Relaxed structures from a DFT study of the reaction InCH3(g) → InCH3* (adsorption of a growth species) on clean Si(001)-2×1, with its top layer of Ge

They can include metastable forms, forms that only their symmetry keeps from distorting, and reference structures, such as a clean host or a free molecule. Many lattices were held, and may come from another functional. Learned potentials proposed many of the starting structures, and made any amorphous part.

A slab (16 Ge, 32 H and 96 Si atoms), relaxed in r2SCAN+rVV10 with the first 64 atoms held:
144
Lattice="15.3748 0 0 0 15.3748 0 0 0 27.5" pbc="T T F"
H 1.922 0.789 6
H 5.766 0.789 6
H 9.609 0.789 6
H 13.453 0.789 6
H 1.922 3.055 6
H 5.766 3.055 6
H 9.609 3.055 6
H 13.453 3.055 6
H 1.922 4.633 6
H 5.766 4.633 6
H 9.609 4.633 6
H 13.453 4.633 6
H 1.922 6.899 6
H 5.766 6.899 6
H 9.609 6.899 6
H 13.453 6.899 6
H 1.922 8.476 6
H 5.766 8.476 6
H 9.609 8.476 6
H 13.453 8.476 6
H 1.922 10.742 6
H 5.766 10.742 6
H 9.609 10.742 6
H 13.453 10.742 6
H 1.922 12.32 6
H 5.766 12.32 6
H 9.609 12.32 6
H 13.453 12.32 6
H 1.922 14.586 6
H 5.766 14.586 6
H 9.609 14.586 6
H 13.453 14.586 6
Si 1.922 1.922 6.968
Si 5.766 1.922 6.968
Si 9.609 1.922 6.968
Si 13.453 1.922 6.968
Si 1.922 5.766 6.968
Si 5.766 5.766 6.968
Si 9.609 5.766 6.968
Si 13.453 5.766 6.968
Si 1.922 9.609 6.968
Si 5.766 9.609 6.968
Si 9.609 9.609 6.968
Si 13.453 9.609 6.968
Si 1.922 13.453 6.968
Si 5.766 13.453 6.968
Si 9.609 13.453 6.968
Si 13.453 13.453 6.968
Si 0 1.922 8.327
Si 3.844 1.922 8.327
Si 7.687 1.922 8.327
Si 11.531 1.922 8.327
Si 0 5.766 8.327
Si 3.844 5.766 8.327
Si 7.687 5.766 8.327
Si 11.531 5.766 8.327
Si 0 9.609 8.327
Si 3.844 9.609 8.327
Si 7.687 9.609 8.327
Si 11.531 9.609 8.327
Si 0 13.453 8.327
Si 3.844 13.453 8.327
Si 7.687 13.453 8.327
Si 11.531 13.453 8.327
Si 3.855 0 9.683
Si 7.634 0 9.682
Si 11.542 0 9.683
Si 15.322 0 9.682
Si 3.897 3.844 9.682
Si 7.677 3.844 9.683
Si 11.585 3.844 9.682
Si 15.364 3.844 9.683
Si 3.855 7.687 9.683
Si 7.635 7.687 9.682
Si 11.543 7.687 9.683
Si 15.322 7.687 9.683
Si 3.896 11.531 9.682
Si 7.676 11.531 9.683
Si 11.584 11.531 9.682
Si 15.364 11.531 9.683
Si 1.896 0.001 10.961
Si 9.583 -0.001 10.961
Si 1.948 3.845 10.961
Si 9.635 3.845 10.961
Si 1.896 7.689 10.961
Si 9.584 7.686 10.961
Si 1.947 11.533 10.961
Si 9.635 11.53 10.96
Si 5.739 0 11.117
Si 13.427 -0.001 11.116
Si 5.792 3.844 11.116
Si 13.48 3.844 11.116
Si 5.74 7.687 11.116
Si 13.427 7.687 11.117
Si 5.792 11.531 11.116
Si 13.479 11.531 11.117
Si 1.922 1.923 12.295
Si 9.61 1.922 12.294
Si 1.923 5.767 12.297
Si 9.61 5.765 12.298
Si 1.922 9.611 12.296
Si 9.61 9.608 12.295
Si 1.922 13.454 12.297
Si 9.609 13.452 12.296
Si 5.766 1.922 12.512
Si 13.454 1.921 12.51
Si 5.766 5.765 12.511
Si 13.454 5.765 12.511
Si 5.766 9.609 12.51
Si 13.453 9.609 12.512
Si 5.765 13.453 12.511
Si 13.453 13.452 12.511
Si 0.074 1.791 13.786
Si 7.762 1.795 13.785
Si 3.77 2.05 13.786
Si 11.458 2.05 13.785
Si 3.771 5.637 13.788
Si 11.459 5.637 13.788
Si 0.074 5.892 13.787
Si 7.76 5.895 13.788
Si 0.074 9.479 13.788
Si 7.762 9.481 13.785
Si 3.771 9.738 13.786
Si 11.457 9.736 13.785
Si 3.771 13.325 13.788
Si 11.458 13.324 13.787
Si 0.073 13.579 13.787
Si 7.76 13.582 13.787
Ge 2.907 -0.001 14.598
Ge 10.595 0 14.597
Ge 0.936 3.842 14.598
Ge 8.624 3.845 14.598
Ge 2.91 7.687 14.598
Ge 10.595 7.687 14.599
Ge 0.937 11.529 14.599
Ge 8.623 11.532 14.598
Ge 0.524 -0.001 15.399
Ge 8.212 0.001 15.398
Ge 3.32 3.843 15.399
Ge 11.008 3.843 15.399
Ge 0.526 7.686 15.399
Ge 8.212 7.689 15.4
Ge 3.321 11.53 15.399
Ge 11.007 11.53 15.398

A slab (1 C, 16 Ge, 35 H, 1 In and 96 Si atoms), relaxed in r2SCAN+rVV10 with the first 64 atoms held:
149
Lattice="15.3748 0 0 0 15.3748 0 0 0 27.5" pbc="T T F"
H 1.922 0.789 6
H 5.766 0.789 6
H 9.609 0.789 6
H 13.453 0.789 6
H 1.922 3.055 6
H 5.766 3.055 6
H 9.609 3.055 6
H 13.453 3.055 6
H 1.922 4.633 6
H 5.766 4.633 6
H 9.609 4.633 6
H 13.453 4.633 6
H 1.922 6.899 6
H 5.766 6.899 6
H 9.609 6.899 6
H 13.453 6.899 6
H 1.922 8.476 6
H 5.766 8.476 6
H 9.609 8.476 6
H 13.453 8.476 6
H 1.922 10.742 6
H 5.766 10.742 6
H 9.609 10.742 6
H 13.453 10.742 6
H 1.922 12.32 6
H 5.766 12.32 6
H 9.609 12.32 6
H 13.453 12.32 6
H 1.922 14.586 6
H 5.766 14.586 6
H 9.609 14.586 6
H 13.453 14.586 6
Si 1.922 1.922 6.968
Si 5.766 1.922 6.968
Si 9.609 1.922 6.968
Si 13.453 1.922 6.968
Si 1.922 5.766 6.968
Si 5.766 5.766 6.968
Si 9.609 5.766 6.968
Si 13.453 5.766 6.968
Si 1.922 9.609 6.968
Si 5.766 9.609 6.968
Si 9.609 9.609 6.968
Si 13.453 9.609 6.968
Si 1.922 13.453 6.968
Si 5.766 13.453 6.968
Si 9.609 13.453 6.968
Si 13.453 13.453 6.968
Si 0 1.922 8.327
Si 3.844 1.922 8.327
Si 7.687 1.922 8.327
Si 11.531 1.922 8.327
Si 0 5.766 8.327
Si 3.844 5.766 8.327
Si 7.687 5.766 8.327
Si 11.531 5.766 8.327
Si 0 9.609 8.327
Si 3.844 9.609 8.327
Si 7.687 9.609 8.327
Si 11.531 9.609 8.327
Si 0 13.453 8.327
Si 3.844 13.453 8.327
Si 7.687 13.453 8.327
Si 11.531 13.453 8.327
Si 3.86 0 9.689
Si 7.638 0 9.684
Si 11.54 0 9.68
Si 15.323 0 9.682
Si 3.903 3.846 9.691
Si 7.667 3.843 9.685
Si 11.564 3.84 9.677
Si 15.364 3.841 9.677
Si 3.874 7.687 9.683
Si 7.638 7.688 9.684
Si 11.536 7.688 9.676
Si 15.325 7.688 9.676
Si 3.904 11.528 9.692
Si 7.673 11.53 9.69
Si 11.563 11.533 9.68
Si 15.363 11.533 9.679
Si 1.908 7.69 10.942
Si 1.896 0.001 10.965
Si 9.587 -0.001 10.964
Si 1.947 3.841 10.962
Si 9.617 3.847 10.966
Si 9.584 7.693 10.962
Si 1.948 11.536 10.961
Si 9.621 11.521 10.979
Si 5.746 -0.001 11.127
Si 13.47 3.821 11.084
Si 5.794 3.855 11.142
Si 5.75 7.686 11.135
Si 13.427 7.69 11.094
Si 5.795 11.514 11.145
Si 13.469 11.549 11.088
Si 13.426 15.372 11.109
Si 1.923 1.924 12.305
Si 9.611 1.922 12.296
Si 1.932 5.778 12.28
Si 9.61 5.772 12.284
Si 1.93 9.602 12.282
Si 9.629 9.601 12.309
Si 1.924 13.452 12.305
Si 9.61 13.454 12.299
Si 13.411 5.741 12.447
Si 5.781 1.923 12.525
Si 13.446 1.917 12.499
Si 13.414 9.632 12.46
Si 5.781 13.448 12.524
Si 13.443 13.455 12.502
Si 5.795 5.783 12.556
Si 5.797 9.584 12.563
Si 11.436 5.68 13.722
Si 0.031 5.847 13.694
Si 0.034 9.544 13.7
Si 0.06 1.789 13.782
Si 7.78 1.796 13.805
Si 3.775 2.045 13.791
Si 11.462 2.049 13.785
Si 3.754 5.645 13.81
Si 7.815 5.925 13.837
Si 7.818 9.441 13.844
Si 3.751 9.72 13.809
Si 11.456 9.698 13.757
Si 3.777 13.324 13.793
Si 11.459 13.322 13.789
Si 0.061 13.59 13.783
Si 7.777 13.571 13.805
Ge 0.921 3.835 14.592
Ge 8.668 3.851 14.593
Ge 0.928 11.55 14.6
Ge 8.665 11.518 14.599
Ge 2.91 15.372 14.604
Ge 10.603 15.373 14.6
Ge 2.875 7.679 14.688
Ge 11.03 7.694 14.97
Ge 0.356 7.705 15.225
Ge 0.522 0.002 15.401
Ge 3.299 3.839 15.404
Ge 11.055 3.877 15.351
Ge 3.309 11.53 15.407
Ge 11.051 11.503 15.369
Ge 8.221 15.371 15.41
Ge 8.392 7.674 15.502
In 13.134 7.015 16.442
H 14.498 4.856 17.366
C 13.851 5.567 17.886
H 13.004 5.038 18.323
H 14.428 6.077 18.66

A slab (1 C, 16 Ge, 35 H, 1 In and 96 Si atoms), relaxed in r2SCAN+rVV10 with the first 64 atoms held:
149
Lattice="15.3748 0 0 0 15.3748 0 0 0 27.5" pbc="T T F"
H 1.922 0.789 6
H 5.766 0.789 6
H 9.609 0.789 6
H 13.453 0.789 6
H 1.922 3.055 6
H 5.766 3.055 6
H 9.609 3.055 6
H 13.453 3.055 6
H 1.922 4.633 6
H 5.766 4.633 6
H 9.609 4.633 6
H 13.453 4.633 6
H 1.922 6.899 6
H 5.766 6.899 6
H 9.609 6.899 6
H 13.453 6.899 6
H 1.922 8.476 6
H 5.766 8.476 6
H 9.609 8.476 6
H 13.453 8.476 6
H 1.922 10.742 6
H 5.766 10.742 6
H 9.609 10.742 6
H 13.453 10.742 6
H 1.922 12.32 6
H 5.766 12.32 6
H 9.609 12.32 6
H 13.453 12.32 6
H 1.922 14.586 6
H 5.766 14.586 6
H 9.609 14.586 6
H 13.453 14.586 6
Si 1.922 1.922 6.968
Si 5.766 1.922 6.968
Si 9.609 1.922 6.968
Si 13.453 1.922 6.968
Si 1.922 5.766 6.968
Si 5.766 5.766 6.968
Si 9.609 5.766 6.968
Si 13.453 5.766 6.968
Si 1.922 9.609 6.968
Si 5.766 9.609 6.968
Si 9.609 9.609 6.968
Si 13.453 9.609 6.968
Si 1.922 13.453 6.968
Si 5.766 13.453 6.968
Si 9.609 13.453 6.968
Si 13.453 13.453 6.968
Si 0 1.922 8.327
Si 3.844 1.922 8.327
Si 7.687 1.922 8.327
Si 11.531 1.922 8.327
Si 0 5.766 8.327
Si 3.844 5.766 8.327
Si 7.687 5.766 8.327
Si 11.531 5.766 8.327
Si 0 9.609 8.327
Si 3.844 9.609 8.327
Si 7.687 9.609 8.327
Si 11.531 9.609 8.327
Si 0 13.453 8.327
Si 3.844 13.453 8.327
Si 7.687 13.453 8.327
Si 11.531 13.453 8.327
Si 3.895 0 9.682
Si 7.679 0 9.68
Si 11.581 0 9.684
Si 15.36 0 9.689
Si 3.854 3.842 9.677
Si 7.655 3.841 9.677
Si 11.55 3.843 9.686
Si 15.315 3.847 9.69
Si 3.894 7.687 9.675
Si 7.683 7.688 9.675
Si 11.581 7.688 9.684
Si 15.346 7.687 9.682
Si 3.855 11.533 9.679
Si 7.655 11.533 9.68
Si 11.547 11.53 9.689
Si 15.314 11.528 9.692
Si 1.937 7.69 10.942
Si 1.948 0 10.965
Si 9.632 0 10.963
Si 1.896 3.84 10.96
Si 9.601 3.847 10.969
Si 9.634 7.693 10.961
Si 1.895 11.535 10.962
Si 9.598 11.52 10.977
Si 5.793 0 11.108
Si 13.473 -0.001 11.125
Si 5.749 3.822 11.083
Si 13.425 3.856 11.143
Si 5.792 7.691 11.094
Si 13.469 7.687 11.133
Si 13.423 11.515 11.145
Si 5.749 11.55 11.087
Si 1.92 1.924 12.303
Si 9.607 1.921 12.3
Si 1.91 5.777 12.28
Si 9.609 5.773 12.285
Si 1.913 9.601 12.283
Si 9.59 9.601 12.308
Si 1.921 13.452 12.306
Si 9.61 13.454 12.295
Si 5.807 5.742 12.448
Si 5.774 1.918 12.499
Si 13.438 1.923 12.524
Si 5.804 9.633 12.458
Si 13.438 13.45 12.524
Si 5.776 13.457 12.501
Si 13.424 5.785 12.556
Si 13.421 9.585 12.561
Si 7.782 5.683 13.723
Si 3.812 5.85 13.696
Si 3.811 9.545 13.7
Si 3.783 1.795 13.78
Si 11.441 1.798 13.806
Si 0.068 2.044 13.79
Si 7.755 2.052 13.789
Si 0.089 5.644 13.81
Si 11.404 5.929 13.837
Si 11.401 9.441 13.844
Si 0.089 9.721 13.809
Si 7.763 9.701 13.754
Si 0.066 13.324 13.793
Si 7.762 13.325 13.784
Si 3.786 13.595 13.783
Si 11.442 13.573 13.802
Ge 8.615 0.002 14.6
Ge 2.923 3.839 14.593
Ge 10.557 3.853 14.592
Ge 10.555 11.521 14.594
Ge 2.921 11.555 14.599
Ge 0.934 15.371 14.603
Ge 0.963 7.68 14.689
Ge 8.191 7.699 14.968
Ge 3.484 7.709 15.228
Ge 3.322 0.008 15.399
Ge 0.544 3.837 15.404
Ge 8.17 3.881 15.352
Ge 0.54 11.531 15.407
Ge 8.17 11.506 15.366
Ge 10.996 15.372 15.411
Ge 10.827 7.677 15.505
In 6.086 7.021 16.436
H 4.799 4.81 17.342
C 5.384 5.563 17.876
H 6.242 5.085 18.35
H 4.752 6.05 18.621

A slab (1 C, 16 Ge, 35 H, 1 In and 96 Si atoms), relaxed in r2SCAN+rVV10 with the first 64 atoms held:
149
Lattice="15.3748 0 0 0 15.3748 0 0 0 27.5" pbc="T T F"
H 1.922 0.789 6
H 5.766 0.789 6
H 9.609 0.789 6
H 13.453 0.789 6
H 1.922 3.055 6
H 5.766 3.055 6
H 9.609 3.055 6
H 13.453 3.055 6
H 1.922 4.633 6
H 5.766 4.633 6
H 9.609 4.633 6
H 13.453 4.633 6
H 1.922 6.899 6
H 5.766 6.899 6
H 9.609 6.899 6
H 13.453 6.899 6
H 1.922 8.476 6
H 5.766 8.476 6
H 9.609 8.476 6
H 13.453 8.476 6
H 1.922 10.742 6
H 5.766 10.742 6
H 9.609 10.742 6
H 13.453 10.742 6
H 1.922 12.32 6
H 5.766 12.32 6
H 9.609 12.32 6
H 13.453 12.32 6
H 1.922 14.586 6
H 5.766 14.586 6
H 9.609 14.586 6
H 13.453 14.586 6
Si 1.922 1.922 6.968
Si 5.766 1.922 6.968
Si 9.609 1.922 6.968
Si 13.453 1.922 6.968
Si 1.922 5.766 6.968
Si 5.766 5.766 6.968
Si 9.609 5.766 6.968
Si 13.453 5.766 6.968
Si 1.922 9.609 6.968
Si 5.766 9.609 6.968
Si 9.609 9.609 6.968
Si 13.453 9.609 6.968
Si 1.922 13.453 6.968
Si 5.766 13.453 6.968
Si 9.609 13.453 6.968
Si 13.453 13.453 6.968
Si 0 1.922 8.327
Si 3.844 1.922 8.327
Si 7.687 1.922 8.327
Si 11.531 1.922 8.327
Si 0 5.766 8.327
Si 3.844 5.766 8.327
Si 7.687 5.766 8.327
Si 11.531 5.766 8.327
Si 0 9.609 8.327
Si 3.844 9.609 8.327
Si 7.687 9.609 8.327
Si 11.531 9.609 8.327
Si 0 13.453 8.327
Si 3.844 13.453 8.327
Si 7.687 13.453 8.327
Si 11.531 13.453 8.327
Si 11.545 0.001 9.69
Si 15.314 0.003 9.691
Si 3.894 3.843 9.675
Si 7.683 3.843 9.676
Si 11.58 3.843 9.684
Si 15.346 3.844 9.682
Si 3.854 7.69 9.677
Si 7.655 7.69 9.677
Si 11.55 7.688 9.685
Si 15.315 7.685 9.69
Si 3.896 11.531 9.682
Si 7.679 11.531 9.68
Si 11.581 11.531 9.684
Si 15.36 11.531 9.689
Si 3.854 15.373 9.679
Si 7.655 15.372 9.68
Si 1.936 3.843 10.941
Si 9.597 0.009 10.979
Si 9.634 3.837 10.962
Si 1.895 7.692 10.96
Si 9.601 7.683 10.967
Si 1.949 11.533 10.965
Si 9.633 11.531 10.963
Si 1.894 15.373 10.961
Si 13.422 0.017 11.144
Si 5.793 3.841 11.094
Si 13.469 3.844 11.133
Si 5.749 7.709 11.084
Si 13.424 7.675 11.141
Si 5.793 11.532 11.108
Si 13.473 11.533 11.125
Si 5.749 15.356 11.087
Si 1.911 1.933 12.283
Si 9.589 1.929 12.31
Si 1.909 5.755 12.279
Si 9.609 5.758 12.285
Si 1.92 9.608 12.304
Si 9.609 9.609 12.297
Si 1.919 13.456 12.305
Si 9.609 13.451 12.298
Si 5.807 5.789 12.448
Si 5.804 1.899 12.459
Si 5.775 9.613 12.5
Si 13.438 9.608 12.523
Si 5.775 13.449 12.501
Si 13.437 13.457 12.523
Si 13.42 1.947 12.561
Si 13.422 5.747 12.554
Si 3.81 1.989 13.699
Si 3.811 5.683 13.694
Si 7.782 5.85 13.723
Si 0.088 1.808 13.81
Si 7.762 1.832 13.755
Si 11.4 2.092 13.845
Si 11.404 5.603 13.837
Si 0.087 5.885 13.807
Si 0.067 9.485 13.791
Si 7.758 9.48 13.786
Si 3.785 9.74 13.781
Si 11.441 9.736 13.805
Si 3.785 13.316 13.782
Si 11.442 13.335 13.804
Si 0.065 13.581 13.791
Si 7.76 13.581 13.788
Ge 10.556 0.013 14.597
Ge 2.922 7.695 14.592
Ge 10.559 7.68 14.59
Ge 0.932 11.533 14.602
Ge 8.616 11.531 14.601
Ge 2.919 15.355 14.597
Ge 0.96 3.85 14.687
Ge 8.189 3.834 14.97
Ge 3.479 3.824 15.226
Ge 0.538 -0.002 15.406
Ge 8.17 0.026 15.367
Ge 0.542 7.691 15.404
Ge 8.174 7.653 15.352
Ge 3.322 11.528 15.398
Ge 10.997 11.535 15.412
Ge 10.826 3.856 15.506
In 6.073 4.539 16.415
H 5.134 6.956 17.184
C 5.374 6.072 17.782
H 4.485 5.732 18.315
H 6.172 6.327 18.48

A slab (1 C, 16 Ge, 35 H, 1 In and 96 Si atoms), relaxed in r2SCAN+rVV10 with the first 64 atoms held:
149
Lattice="15.3748 0 0 0 15.3748 0 0 0 27.5" pbc="T T F"
H 1.922 0.789 6
H 5.766 0.789 6
H 9.609 0.789 6
H 13.453 0.789 6
H 1.922 3.055 6
H 5.766 3.055 6
H 9.609 3.055 6
H 13.453 3.055 6
H 1.922 4.633 6
H 5.766 4.633 6
H 9.609 4.633 6
H 13.453 4.633 6
H 1.922 6.899 6
H 5.766 6.899 6
H 9.609 6.899 6
H 13.453 6.899 6
H 1.922 8.476 6
H 5.766 8.476 6
H 9.609 8.476 6
H 13.453 8.476 6
H 1.922 10.742 6
H 5.766 10.742 6
H 9.609 10.742 6
H 13.453 10.742 6
H 1.922 12.32 6
H 5.766 12.32 6
H 9.609 12.32 6
H 13.453 12.32 6
H 1.922 14.586 6
H 5.766 14.586 6
H 9.609 14.586 6
H 13.453 14.586 6
Si 1.922 1.922 6.968
Si 5.766 1.922 6.968
Si 9.609 1.922 6.968
Si 13.453 1.922 6.968
Si 1.922 5.766 6.968
Si 5.766 5.766 6.968
Si 9.609 5.766 6.968
Si 13.453 5.766 6.968
Si 1.922 9.609 6.968
Si 5.766 9.609 6.968
Si 9.609 9.609 6.968
Si 13.453 9.609 6.968
Si 1.922 13.453 6.968
Si 5.766 13.453 6.968
Si 9.609 13.453 6.968
Si 13.453 13.453 6.968
Si 0 1.922 8.327
Si 3.844 1.922 8.327
Si 7.687 1.922 8.327
Si 11.531 1.922 8.327
Si 0 5.766 8.327
Si 3.844 5.766 8.327
Si 7.687 5.766 8.327
Si 11.531 5.766 8.327
Si 0 9.609 8.327
Si 3.844 9.609 8.327
Si 7.687 9.609 8.327
Si 11.531 9.609 8.327
Si 0 13.453 8.327
Si 3.844 13.453 8.327
Si 7.687 13.453 8.327
Si 11.531 13.453 8.327
Si 3.876 0.002 9.68
Si 7.676 0.002 9.679
Si 15.361 -0.001 9.69
Si 3.852 3.844 9.681
Si 7.635 3.844 9.682
Si 11.548 3.844 9.688
Si 15.327 3.844 9.684
Si 3.876 7.684 9.677
Si 7.676 7.685 9.677
Si 11.593 7.69 9.689
Si 15.356 7.687 9.684
Si 3.849 11.532 9.676
Si 7.637 11.531 9.675
Si 11.562 11.531 9.683
Si 15.326 11.532 9.684
Si 11.594 15.372 9.69
Si 9.596 11.533 10.94
Si 9.639 0.004 10.959
Si 1.9 3.845 10.966
Si 9.584 3.843 10.963
Si 1.929 7.693 10.968
Si 9.637 7.682 10.957
Si 1.897 11.538 10.963
Si 1.935 15.366 10.979
Si 5.782 0.019 11.088
Si 5.738 3.843 11.111
Si 13.435 3.843 11.124
Si 5.781 7.666 11.085
Si 13.483 7.701 11.141
Si 5.74 11.534 11.096
Si 13.439 11.531 11.133
Si 13.484 15.357 11.144
Si 1.923 1.925 12.3
Si 9.615 1.921 12.302
Si 1.923 5.768 12.299
Si 9.614 5.767 12.3
Si 1.922 9.617 12.286
Si 9.622 9.618 12.276
Si 1.942 13.446 12.31
Si 9.618 13.444 12.279
Si 5.724 9.585 12.449
Si 5.755 1.925 12.503
Si 13.471 1.918 12.522
Si 5.756 5.762 12.503
Si 13.471 5.768 12.522
Si 5.727 13.476 12.46
Si 13.486 9.629 12.555
Si 13.486 13.428 12.561
Si 3.748 9.526 13.723
Si 7.722 9.686 13.692
Si 7.723 13.388 13.699
Si 3.77 1.793 13.792
Si 11.468 1.796 13.788
Si 0.089 2.041 13.805
Si 7.75 2.06 13.779
Si 0.091 5.642 13.806
Si 7.751 5.635 13.777
Si 3.772 5.895 13.791
Si 11.467 5.888 13.786
Si 11.443 9.491 13.805
Si 0.128 9.773 13.839
Si 0.131 13.285 13.844
Si 3.769 13.542 13.756
Si 11.441 13.565 13.807
Ge 8.62 0.021 14.596
Ge 2.91 3.843 14.605
Ge 10.601 3.842 14.602
Ge 0.973 7.697 14.601
Ge 8.617 7.677 14.592
Ge 0.975 15.363 14.601
Ge 10.568 11.524 14.693
Ge 3.344 11.539 14.971
Ge 8.046 11.547 15.219
Ge 11.001 0.003 15.4
Ge 0.527 3.842 15.411
Ge 8.213 3.847 15.391
Ge 3.364 7.725 15.354
Ge 10.999 7.682 15.399
Ge 3.361 15.346 15.368
Ge 0.705 11.523 15.504
In 5.448 10.878 16.453
H 6.616 8.62 17.4
C 6.154 9.457 17.929
H 5.313 9.091 18.519
H 6.896 9.935 18.57

A slab (1 C, 16 Ge, 35 H, 1 In and 96 Si atoms), relaxed in r2SCAN+rVV10 with the first 64 atoms held:
149
Lattice="15.3748 0 0 0 15.3748 0 0 0 27.5" pbc="T T F"
H 1.922 0.789 6
H 5.766 0.789 6
H 9.609 0.789 6
H 13.453 0.789 6
H 1.922 3.055 6
H 5.766 3.055 6
H 9.609 3.055 6
H 13.453 3.055 6
H 1.922 4.633 6
H 5.766 4.633 6
H 9.609 4.633 6
H 13.453 4.633 6
H 1.922 6.899 6
H 5.766 6.899 6
H 9.609 6.899 6
H 13.453 6.899 6
H 1.922 8.476 6
H 5.766 8.476 6
H 9.609 8.476 6
H 13.453 8.476 6
H 1.922 10.742 6
H 5.766 10.742 6
H 9.609 10.742 6
H 13.453 10.742 6
H 1.922 12.32 6
H 5.766 12.32 6
H 9.609 12.32 6
H 13.453 12.32 6
H 1.922 14.586 6
H 5.766 14.586 6
H 9.609 14.586 6
H 13.453 14.586 6
Si 1.922 1.922 6.968
Si 5.766 1.922 6.968
Si 9.609 1.922 6.968
Si 13.453 1.922 6.968
Si 1.922 5.766 6.968
Si 5.766 5.766 6.968
Si 9.609 5.766 6.968
Si 13.453 5.766 6.968
Si 1.922 9.609 6.968
Si 5.766 9.609 6.968
Si 9.609 9.609 6.968
Si 13.453 9.609 6.968
Si 1.922 13.453 6.968
Si 5.766 13.453 6.968
Si 9.609 13.453 6.968
Si 13.453 13.453 6.968
Si 0 1.922 8.327
Si 3.844 1.922 8.327
Si 7.687 1.922 8.327
Si 11.531 1.922 8.327
Si 0 5.766 8.327
Si 3.844 5.766 8.327
Si 7.687 5.766 8.327
Si 11.531 5.766 8.327
Si 0 9.609 8.327
Si 3.844 9.609 8.327
Si 7.687 9.609 8.327
Si 11.531 9.609 8.327
Si 0 13.453 8.327
Si 3.844 13.453 8.327
Si 7.687 13.453 8.327
Si 11.531 13.453 8.327
Si 3.903 -0.001 9.686
Si 7.687 -0.001 9.692
Si 11.578 -0.001 9.69
Si 3.862 3.844 9.684
Si 7.647 3.847 9.69
Si 11.546 3.847 9.685
Si 15.327 3.844 9.683
Si 3.891 7.686 9.682
Si 7.655 7.678 9.667
Si 11.573 7.686 9.679
Si 15.362 7.684 9.677
Si 3.855 11.532 9.683
Si 7.629 11.538 9.676
Si 11.541 11.533 9.681
Si 15.325 11.535 9.678
Si 15.36 15.373 9.689
Si 9.606 7.677 10.934
Si 9.576 11.559 10.948
Si 1.951 -0.001 10.961
Si 1.903 3.841 10.961
Si 9.597 3.851 10.979
Si 1.941 7.687 10.96
Si 1.896 11.534 10.96
Si 9.639 15.36 10.991
Si 5.749 3.841 11.121
Si 13.431 3.84 11.118
Si 5.786 7.686 11.116
Si 13.477 7.682 11.101
Si 5.738 11.537 11.115
Si 13.433 11.547 11.106
Si 5.8 15.369 11.124
Si 13.473 15.367 11.126
Si 9.55 9.608 12.212
Si 1.929 1.921 12.298
Si 9.617 1.926 12.307
Si 1.931 5.765 12.294
Si 9.629 5.789 12.313
Si 1.913 9.61 12.293
Si 9.649 13.441 12.34
Si 1.931 13.452 12.299
Si 5.779 1.919 12.517
Si 13.457 1.92 12.514
Si 5.774 5.765 12.515
Si 13.471 5.768 12.508
Si 5.76 9.612 12.501
Si 13.453 9.611 12.467
Si 5.791 13.448 12.526
Si 13.437 13.449 12.535
Si 11.393 9.573 13.598
Si 3.78 1.793 13.788
Si 11.468 1.782 13.798
Si 0.079 2.046 13.787
Si 7.774 2.037 13.798
Si 0.085 5.634 13.787
Si 7.773 5.633 13.8
Si 3.776 5.893 13.788
Si 11.492 5.865 13.807
Si 3.763 9.485 13.779
Si 0.056 9.738 13.779
Si 7.757 9.787 13.764
Si 0.074 13.327 13.78
Si 7.789 13.298 13.813
Si 11.457 13.513 13.846
Si 3.783 13.579 13.791
Ge 2.916 3.841 14.6
Ge 10.599 3.821 14.626
Ge 0.936 7.691 14.592
Ge 8.558 7.725 14.574
Ge 2.91 11.533 14.608
Ge 0.942 15.371 14.6
Ge 8.647 15.357 14.605
Ge 10.791 11.474 14.957
Ge 10.969 7.78 15.206
Ge 3.326 0 15.401
Ge 0.532 3.84 15.401
Ge 8.213 3.837 15.411
Ge 3.321 7.692 15.396
Ge 0.514 11.533 15.389
Ge 8.245 11.505 15.441
Ge 11.022 15.36 15.397
In 12.13 9.968 16.634
H 14.411 8.593 17.024
C 13.822 9.182 17.731
H 14.43 9.989 18.139
H 13.457 8.53 18.526
